Relaxed structures: amorphous As40Ge22Se38

A learned potential made each cell by melting and quenching, and DFT then relaxed it at 0 K.

A cell of the glass, with its volume free (As40Ge22Se38), relaxed in r2SCAN+rVV10:
100
Lattice="14.0538 0 0 0 14.0538 0 0 0 14.0538" pbc="T T T"
Se 12.771 2.478 0.191
Se 1.236 11.416 0.165
Ge 10.646 1.413 0.408
Se 4.639 5.643 0.452
As 0.061 5.672 0.532
Se 6.25 1.714 0.744
As 11.391 13.154 0.778
Se 4.918 12.24 0.923
As 2.307 2.453 1.135
As 11.778 8.072 1.123
Se 9.265 12.035 1.054
Ge 7.107 5.261 1.15
As 11.685 5.549 1.161
Se 7.302 9.137 1.219
Se 1.45 0.335 1.701
As 0.12 7.832 1.773
Se 3.562 8.716 1.968
Ge 4.514 2.114 2.306
Ge 7.536 3.059 2.305
As 8.188 7.173 2.307
Se 9.834 2.42 2.386
As 1.311 4.386 2.42
Ge 5.682 9.128 2.99
Ge 4.533 12.431 3.173
As 13.457 3.238 3.412
Se 4.701 4.142 3.482
As 11.955 5.207 3.603
As 11.29 8.364 3.602
Se 11.972 10.709 3.778
Se 2.2 11.805 3.998
Se 4.857 0.523 4.091
As 13.412 7.172 4.061
Se 6.577 7.257 4.134
Se 5.961 11.007 4.42
Ge 6.953 4.166 4.47
As 9.622 11.096 4.568
Se 9.506 13.496 4.77
Se 3.18 8.037 5.248
As 1.941 13.855 5.376
As 13.534 13.542 5.652
Ge 0.164 3.343 5.771
Se 2.498 3.9 5.933
Ge 2.517 10.11 5.855
Se 6.544 2.482 6.203
Ge 11.326 10.975 6.424
Se 9.39 5.177 6.51
As 0.218 10.091 6.836
As 11.088 8.481 6.874
Se 8.682 8.831 6.86
Se 13.668 1.427 7.101
Se 12.945 4.886 7.056
As 0.578 6.592 7.07
Ge 9.148 13.841 7.107
Se 5.767 6.248 7.285
As 3.903 11.384 7.397
Se 10.246 1.858 7.543
Ge 8.36 3.263 7.455
Ge 8.057 6.723 7.749
As 13.976 12.317 7.765
As 2.32 13.216 7.786
Se 6.867 13.716 7.792
As 2.547 5.298 7.866
Se 10.021 12.187 8.642
Ge 1.127 9.529 9.045
Ge 5.566 4.72 9.112
As 3.601 9.679 9.178
As 1.834 3.45 9.336
As 4.201 2.662 9.36
Se 0.07 7.298 9.383
As 11.72 8.474 9.37
Ge 7.706 12.173 9.421
As 6.805 9.891 9.455
As 10.899 6.157 9.578
Se 7.703 3.704 9.707
As 9.094 9.18 10.127
As 8.575 6.767 10.164
As 13.216 4.036 10.7
Se 4.917 6.302 10.773
Se 0.177 10.681 10.872
As 3.805 11.46 10.91
As 11.125 0.571 11.133
As 1.42 4.695 11.454
Se 1.098 0.783 11.769
As 4.738 2.402 11.782
As 5.983 10.517 11.755
As 7.19 12.728 11.791
As 11.617 5.56 11.906
Ge 13.045 1.945 11.951
Ge 2.072 10.366 12.315
Se 9.481 1.737 12.403
Ge 5.519 4.725 12.419
Se 12.975 7.39 12.449
As 11.576 12.56 12.429
Se 9.25 9.331 12.51
Ge 2.359 2.666 12.562
Se 2.411 8.009 12.684
Ge 9.252 11.724 12.74
Se 7.833 5.014 12.939
As 4.535 8.192 13.883
Ge 2.793 13.296 13.911

A cell of the glass, with its volume free (As40Ge22Se38), relaxed in r2SCAN+rVV10:
100
Lattice="14.2576 0 0 0 14.2576 0 0 0 14.2576" pbc="T T T"
Se 2.113 6.254 0.217
As 6.198 2.461 0.462
Ge 1.221 8.462 0.667
Ge 13.065 7.589 0.882
Se 0.652 11.856 0.911
As 2.063 1.71 1.057
Se 8.598 5.275 1.12
As 5.194 9.711 1.054
As 4.818 4.311 1.292
As 12.651 1.129 1.533
Se 10.979 8.446 1.625
As 7.253 8.531 1.822
Se 7.335 12.856 1.796
Se 11.467 13.289 2.03
Ge 1.418 5.44 2.315
As 13.205 5.543 2.346
Ge 2.049 10.248 2.28
Ge 6.699 5.122 2.572
Ge 5.512 11.6 2.593
As 0.561 0.53 2.712
As 8.377 2.198 2.776
As 2.4 3.307 2.943
Se 5.93 7.222 3.332
Se 3.767 13.024 3.323
As 8.411 9.938 3.608
Se 0.017 10.026 3.642
Ge 7.487 0.03 3.704
Se 10.531 2.3 3.811
Se 2.438 6.823 4.003
Ge 11.459 8.914 3.981
Ge 10.908 14.222 4.115
As 0.378 2.563 4.174
As 5.098 0.469 4.396
Se 7.246 3.648 4.37
Se 12.858 6.606 4.479
Se 6.184 10.362 4.664
Ge 0.584 8.014 4.764
Se 9.134 8.078 4.822
Se 9.038 13.3 5.234
Se 12.915 13.913 5.411
Se 1.927 1.778 5.874
As 2.304 10.523 6.309
Se 11.27 2.901 6.75
As 4.816 13.926 6.723
As 13.176 9.935 6.821
Ge 5.857 11.632 6.836
As 4.846 7.601 7.149
As 0.986 8.601 7.105
Ge 12.283 0.835 7.379
Se 11.055 6.386 7.384
Se 6.608 1.038 7.499
Ge 4.231 9.94 7.713
As 1.376 12.344 7.765
Ge 1.171 2.615 7.933
As 7.78 5.366 7.854
As 4.307 4.345 7.992
Se 0.269 4.833 7.95
Se 7.905 11.604 7.989
Ge 12.231 4.378 8.328
As 6.979 7.652 8.438
Ge 12.105 8.414 8.353
Se 10.909 13.546 8.474
As 13.498 11.515 8.648
Se 13.911 1.188 9.074
As 3.67 6.538 9.099
Ge 7.566 13.739 9.052
Se 10.189 9.505 9.191
Se 3.105 2.691 9.302
Ge 9.649 5.943 9.386
As 6.282 4.252 9.517
As 9.53 0.839 9.682
As 2.872 12.437 9.812
Se 13.506 7.442 9.988
As 3.369 10.021 10.032
Se 11.08 4.296 10.421
As 5.815 6.542 10.412
Ge 0.217 10.1 10.614
As 9.62 7.959 10.882
As 6.014 13.459 10.88
Se 5.591 9.937 11.116
Se 0.98 12.587 11.399
As 6.925 1.406 11.587
Ge 11.966 7.97 11.772
As 10.241 14.008 11.803
Se 4.21 4.277 12.138
As 7.708 12.235 12.206
Se 12.578 10.16 12.317
As 11.654 1.779 12.365
As 4.801 1.975 12.791
Se 2.273 9.229 12.867
As 8.319 0.196 13.292
Se 12.359 6.225 13.283
Ge 5.757 11.085 13.263
Ge 2.028 11.546 13.326
As 7.584 4.187 13.49
As 13.547 0.61 13.574
As 5.516 5.654 13.6
Se 4.056 12.741 13.612
Se 0.409 2.741 13.859
Se 10.463 2.732 14.101

A cell of the glass, with its volume free (As40Ge22Se38), relaxed in r2SCAN+rVV10:
100
Lattice="14.0189 0 0 0 14.0189 0 0 0 14.0189" pbc="T T T"
As 13.081 10.882 0.139
Se 4.317 5.459 0.182
As 10.109 12.979 0.213
Se 1.498 0.34 0.389
Ge 5.789 0.661 0.943
Se 7.882 1.829 0.93
Ge 9.898 5.939 1.172
As 8.958 10.964 1.244
Se 6.034 12.348 1.219
Se 5.474 8.552 1.321
As 12.055 12.452 1.729
As 7.604 5.473 1.763
Ge 3.827 6.97 1.997
Se 1.48 7.531 2.069
As 10.96 10.363 2.558
Se 1.341 11.9 2.584
As 4.218 1.391 2.737
As 11.42 7.013 2.808
Se 11.972 1.51 2.883
As 12.931 5.021 3.212
As 7.806 7.697 3.172
Ge 7.81 1.988 3.306
Ge 6.481 12.473 3.594
Se 5.69 2.937 3.779
Se 4.235 9.937 3.825
As 1.046 6.04 3.951
Se 4.292 5.961 4.123
As 1.816 10.148 4.228
Ge 7.626 10.318 4.158
As 4.264 13.357 4.242
Se 8.294 13.925 4.269
Se 9.122 3.654 4.397
Ge 0.378 13.298 4.396
Ge 11.788 13.545 4.422
Se 1.375 1.504 4.506
As 9.769 6.831 4.63
As 9.973 11.13 4.701
Ge 11.224 2.564 4.833
As 12.943 9.18 4.869
As 6.286 6.913 5.016
Se 12.53 4.427 5.499
As 10.633 8.974 5.66
As 13.958 7.193 5.888
As 5.006 8.838 5.871
Se 1.628 11.832 6.008
As 4.845 0.545 6.331
Se 11.4 0.937 6.505
Se 6.931 10.11 6.497
Ge 2.517 1.269 6.561
Se 1.591 8.596 6.95
Ge 13.823 10.333 7.056
Se 2.472 3.533 7.228
Se 6.541 3.671 7.248
Se 1.099 0.016 8.028
Se 9.686 5.517 7.992
Se 3.758 6.442 8.067
As 5.599 12.865 8.073
Ge 10.463 9.292 8.183
Se 11.011 11.663 8.294
As 8.514 0.575 8.406
Ge 4.46 4.169 8.383
Ge 6.358 7.283 8.866
Se 12.351 7.992 8.908
Ge 8.02 4.126 9.083
As 13.957 1.792 9.168
As 6.271 0.825 9.427
As 3.712 9.816 9.399
Ge 8.484 8.615 9.608
Ge 11.057 6.208 9.822
Se 7.753 11.056 9.785
Se 9.401 2.298 9.859
As 9.564 12.767 9.919
As 4.15 12.18 10.01
As 12.65 0.02 10.405
Ge 3.684 6.588 10.513
Se 13.919 10.531 10.529
Se 12.696 4.633 10.554
As 6.785 5.432 10.752
As 5.244 8.462 10.829
As 0.755 12.778 10.841
Se 1.645 2.135 10.873
As 4.594 4.28 10.852
Ge 2.014 9.617 11.172
Se 1.557 7.262 11.348
As 9.359 6.976 11.36
As 6.059 11.703 11.523
As 6.912 0.003 11.657
Se 12.239 1.178 12.46
As 11.298 11.519 12.515
Se 4.907 0.789 12.741
Ge 0.454 1.899 12.92
Ge 12.626 5.037 12.912
As 9.471 9.97 13.106
Se 2.711 10.772 13.184
Ge 0.835 12.332 13.232
Se 12.795 7.393 13.416
As 10.413 7.712 13.414
Se 10.593 4.146 13.774
Se 0.489 4.044 13.993
As 6.388 6.675 13.97

A cell of the glass, with its volume free (As40Ge22Se38), relaxed in r2SCAN+rVV10:
100
Lattice="14.0258 0 0 0 14.0258 0 0 0 14.0258" pbc="T T T"
As 1.015 3.574 0.043
Se 12.863 10.716 0.009
As 3.332 4.459 0.157
As 11.647 1.965 0.33
As 6.713 10.627 0.314
As 0.239 0.193 0.443
As 0.209 5.912 0.404
As 7.543 7.546 0.416
Ge 1.161 10.721 0.426
As 9.199 2.332 0.538
As 4.488 2.338 0.674
Ge 10.495 5.466 0.937
Se 9.782 12.515 0.9
Se 9.879 7.751 1.025
Se 1.78 8.678 1.376
Se 1.715 12.765 1.737
Se 4.938 10.424 1.929
Ge 8.912 0.41 1.997
As 12.486 0.426 2.129
Se 12.509 5.297 2.121
As 8.879 4.069 2.238
Se 6.534 13.903 2.192
Ge 1.234 3.015 2.449
As 3.169 1.519 2.653
As 12.92 9.493 3.337
Se 5.15 6.04 3.448
Se 8.307 10.734 3.549
Se 1.547 5.032 3.739
As 6.076 11.617 3.749
As 13.423 2.044 3.75
As 10.65 3.153 3.794
Se 12.215 11.821 3.766
Se 9.713 0.912 4.188
As 4.645 2.405 4.41
As 8.895 6.871 4.527
As 3.849 7.776 4.65
Se 0.854 9.34 4.717
As 0.926 0.405 4.838
Ge 3.575 4.601 4.834
Se 11.629 8.154 4.9
Se 7.339 3.363 5.071
Ge 6.91 5.677 5.181
Ge 7.95 9.034 5.237
As 5.495 9.534 5.441
As 13.652 12.356 5.575
Ge 9.554 3.917 5.949
Se 3.637 13.029 6.008
Ge 13.456 8.383 6.421
Ge 4.299 1.218 6.643
Se 7.624 13.236 6.614
As 3.633 6.292 6.695
Se 0.185 6.15 6.759
As 9.613 6.189 6.78
Ge 0.691 1.271 7.147
Se 13.059 2.98 7.056
Se 9.123 9.757 7.184
Se 12.011 13.192 7.153
Se 5.978 6.205 7.291
Se 1.651 10.881 7.789
As 9.73 2.315 7.869
As 5.376 9.805 7.878
Ge 7.408 11.196 7.936
Ge 6.399 0.728 8.001
Se 2.67 2.366 7.978
Ge 3.844 11.732 8.027
As 12.744 9.643 8.479
Se 7.505 2.708 8.708
As 13.792 13.579 8.754
Ge 0.056 6.452 9.11
Ge 12.647 3.198 9.386
Se 10.44 4.035 9.401
As 11.932 7.559 9.473
Se 1.95 7.757 9.782
As 0.834 9.878 9.846
As 9.841 12.801 9.928
Se 3.888 12.907 10.091
Ge 6.212 13.547 10.174
As 7.7 11.617 10.288
Se 12.783 1.014 10.377
As 0.248 4.542 10.614
Se 6.937 6.788 10.575
Se 11.04 11.16 11.167
As 9.346 0.67 11.513
Se 12.575 8.077 11.733
Se 3.946 4.322 11.83
As 7.765 8.461 12.049
As 6.939 0.716 12.25
Ge 12.904 5.768 12.341
Ge 5.458 6.084 12.298
As 5.594 9.67 12.314
As 12.892 12.609 12.536
Se 10.721 4.852 12.647
Se 2.525 11.306 12.59
Se 3.231 1.095 12.988
As 2.045 7.9 13.076
Ge 10.9 13.889 13.282
As 4.429 7.875 13.625
Se 7.029 5.244 13.95
Ge 3.56 12.984 13.973
Ge 6.112 13.001 13.958

A cell of the glass, with its volume free (As40Ge22Se38), relaxed in r2SCAN+rVV10:
100
Lattice="13.992 0 0 0 13.992 0 0 0 13.992" pbc="T T T"
Se 8.858 8.197 0.006
As 6.019 5.948 0.123
Ge 2.107 13.39 0.233
As 10.275 10.108 0.307
Ge 0.254 1.091 0.42
Ge 4.508 12.67 0.408
Ge 0.998 3.412 0.546
As 7.77 13.043 0.543
Ge 1.812 9.626 0.689
As 11.52 3.446 0.805
As 9.6 4.95 0.996
Se 13.887 8.088 1.104
As 12.813 12.111 1.345
Se 6.238 1.955 1.536
As 4.411 4.615 1.547
Ge 10.696 1.265 1.566
As 2.438 6.157 1.644
Se 4.002 9.101 1.736
As 1.224 11.723 1.863
Ge 11.836 9.117 2.001
As 12.874 0.365 2.337
Ge 8.594 8.107 2.39
Se 2.517 1.189 2.832
As 1.18 4.3 2.791
As 13.068 5.57 2.849
Se 5.041 12.504 2.794
Se 8.043 10.387 2.924
Ge 4.868 0.824 3.124
As 6.949 6.343 3.054
Ge 9.619 3.985 3.313
Se 10.656 7.603 3.44
Se 9.308 1.598 3.476
As 12.267 10.988 3.493
As 9.863 11.762 3.707
Ge 2.433 7.009 3.931
As 3.663 9.159 4.118
Se 11.834 4.047 4.31
As 0.016 7.112 4.599
Ge 5.432 7.466 4.722
Se 8.19 5.24 4.79
Ge 2.251 0.542 5.177
Se 5.759 1.659 5.166
Se 3.952 5.659 5.286
Se 6.106 11.573 5.542
Se 0.102 1.62 5.598
Se 2.033 12.113 5.566
As 9.502 11.142 6.101
As 0.85 5.704 6.453
Ge 4.105 12.414 6.706
Se 6.644 7.752 6.797
As 8.647 13.38 6.808
As 4.253 0.972 6.898
Ge 7.237 10.014 6.93
Se 1.714 7.915 7.1
Se 11.779 8.513 7.103
As 11.768 10.927 7.145
Se 10.935 0.272 7.181
Se 9.431 4.185 7.823
Ge 0.562 2.021 7.862
As 12.783 5.445 7.947
Se 2.543 3.335 8.09
Ge 13.818 8.413 8.442
Ge 10.715 2.267 8.468
As 6.201 1.263 8.631
Se 4.012 10.924 8.555
Se 0.695 13.869 8.915
As 6.023 3.738 8.956
As 12.894 3.259 9.109
Se 8.085 10.271 9.119
As 8.047 12.728 9.199
Se 0.138 10.483 9.482
Ge 11.695 10.69 9.603
Ge 5.605 12.261 9.736
Ge 8.285 3.75 9.904
As 2.194 6.283 9.977
As 13.669 6.531 9.996
Se 4.614 0.422 10.225
Se 9.442 1.685 10.418
As 2.359 3.857 10.441
Se 5.645 7.895 10.738
Se 10.929 8.702 10.726
As 1.264 0.654 11.07
As 4.794 3.697 11.093
Se 11.314 12.12 11.443
Se 8.724 5.35 11.672
Ge 4.795 6.014 11.986
Se 1.53 12.496 11.968
As 5.42 11.514 12.082
As 2.554 9.149 12.288
Se 12.894 1.037 12.355
As 11.969 3.349 12.352
As 2.414 6.669 12.429
As 11.998 10.011 12.501
Se 7.763 11.588 12.551
As 5.044 9.15 12.686
Se 13.892 4.705 12.825
As 7.683 4.11 13.501
As 6.028 0.548 13.621
Se 9.668 0.285 13.663
Se 3.286 3.245 13.831

A cell of the glass, with its volume free (As40Ge22Se38), relaxed in r2SCAN+rVV10:
100
Lattice="14.0545 0 0 0 14.0545 0 0 0 14.0545" pbc="T T T"
Se 6.308 2.556 0.206
As 8.687 5.961 0.236
As 2.847 7.409 0.171
Se 0.183 4.354 0.261
Se 0.28 0.447 0.695
As 3.215 5.08 0.929
As 5.632 5.649 1.049
Ge 12.371 1.706 1.107
Se 9.251 9.202 1.111
As 13.604 9.226 1.09
Ge 10.59 4.842 1.241
As 1.121 11.097 1.427
Se 4.155 13.234 1.464
As 10.117 0.721 1.639
As 1.18 7.604 1.997
Se 5.414 7.747 2.298
Se 11.74 6.515 2.549
As 11.646 11.404 2.585
As 10.264 2.921 2.844
Se 7.255 11.261 2.923
Se 6.222 4.359 3.029
As 2.352 9.594 3.04
Ge 10.07 8.187 3.086
Se 12.629 2.83 3.241
Ge 5.67 12.999 3.238
As 13.936 11.966 3.399
Se 1.899 2.415 3.536
As 10.867 13.528 3.685
Se 7.188 0.712 3.777
Ge 5.624 6.342 4.244
Ge 8.565 12.834 4.179
Se 10.918 9.994 4.411
Se 2.992 6.019 4.536
Se 8.292 7.495 4.599
As 0.443 9.887 4.652
As 1.61 0.451 4.893
As 9.172 3.317 5.011
Se 4.258 12.545 5.072
Ge 2.7 3.778 5.31
As 10.998 4.879 5.65
Se 13.626 1.219 5.993
Se 4.656 2.571 5.995
As 10.537 1.582 6.218
Se 4.713 8.989 6.256
As 3.594 0.484 6.497
Ge 9.326 6.42 6.522
Se 8.43 12.127 6.465
Ge 4.521 6.551 6.595
As 1.336 11.236 6.561
Se 1.116 4.321 6.991
As 6.847 13.772 7.222
As 7.532 4.974 7.489
As 12.251 12.395 7.523
Ge 2.965 9.729 7.647
As 11.15 3.534 7.712
Ge 8.757 1.181 7.872
Se 10.317 8.055 7.999
As 13.607 10.419 8.124
Ge 13.617 0.327 8.201
Se 1.743 7.886 8.622
As 8.903 3.473 8.853
Ge 1.866 3.273 8.994
Se 1.714 0.835 9.132
Se 3.718 11.415 9.228
As 10.679 11.902 9.338
As 7.055 6.533 9.369
Se 4.027 3.523 9.634
Ge 7.241 13.123 9.602
Se 12.161 1.595 9.673
Se 7.318 10.721 9.913
As 9.528 13.995 9.906
Ge 9.316 7.257 10.013
As 0.498 11.714 10.037
Se 0.227 4.311 10.406
As 6.065 1.107 10.532
Ge 5.171 10.271 10.742
Ge 2.261 8.421 10.894
Se 10.687 5.549 10.951
Se 4.609 7.986 10.954
Ge 12.406 12.247 11.051
Se 6.696 5.033 11.189
As 12.436 0.544 11.809
Se 9.041 8.831 11.802
As 4.182 0.362 11.879
As 1.33 10.436 11.941
Ge 8.841 4.692 12.21
As 0.795 0.788 12.388
Se 9.538 2.409 12.446
Ge 1.158 3.338 12.378
Se 1.323 6.817 12.398
Ge 7.427 1.293 12.576
As 3.499 4.155 12.585
As 13.346 9.163 12.664
Se 4.909 10.635 13.077
Se 12.045 11.209 13.14
As 10.327 7.712 13.549
Ge 5.37 12.909 13.457
Se 7.735 13.178 13.518
As 12.05 3.637 13.639
As 4.014 2.043 13.739
